Zn2Si2SbPAs2 (C2)

This crystal was modelled from CdSiPAs (I212121; itself a constructed crystal) by replacing 50% of the P by Sb in an ordered pattern, then replacing Cd by Zn.

Method
The geometry is from r2SCAN (VASP, 450 eV cutoff) under symmetry constraints. Single-point runs followed with the hybrid HSE06 (VASP). Values from PBEsol (GPAW) follow a separate relaxation.

Computing times, on virtual CPUs of a shared Intel Xeon server
Method | k-points | One run
r2SCAN (VASP) | 8×8×8 | not given
r2SCAN (GPAW) | 8×8×8 | 21 min on 8 CPUs
PBEsol (GPAW) | 8×8×8 | 5.2 min on 8 CPUs
HSE06 (VASP) | 8×8×8 | not given
One run is the wall time to compute the 8-atom cell from scratch, at fixed geometry with those k-points, plus any analysis of its bands, orbitals and charges, which differs between methods. HSE06 (VASP) takes its exact exchange from every second k-point along each axis.

Spin-orbit coupling is left out of the properties listed below, though the crystal holds Sb. The formation energy's elemental references include orthorhombic P.

Structure
The crystal is monoclinic (C2). Its primitive cell in extended XYZ format, in Å:
8
Lattice="-2.7905 2.8329 5.4832 2.8831 -2.8329 5.5369 2.7905 2.8329 -5.4832" pbc="T T T"
Si 2.948 1.524 1.429
Si 2.772 -1.309 4.135
Sb 1.418 0.048 0.013
P 1.465 -0.075 5.523
As 1.51 2.858 2.769
As 4.21 0.025 2.794
Zn -0.115 4.13 1.395
Zn 0.161 1.297 4.115

Properties
Property | Method and value
Band gap (eV) | r2SCAN gives 1.08, HSE06 gives 1.45, PBEsol gives 0.71
Formation energy (eV/atom) | r2SCAN gives −0.220, PBEsol gives −0.132
Volume per atom (Å³) | r2SCAN gives 22.14, PBEsol gives 21.93
Harmonic-mean electron mass (m_e) | r2SCAN gives 0.201, PBEsol gives 0.151
Harmonic-mean hole mass (m_e) | r2SCAN gives 0.18, PBEsol gives 0.15

In r2SCAN the gap is direct.

Stability
At 0 K, the machine-learned potential PET-OMAD-S finds no imaginary vibration in a supercell of 64 atoms.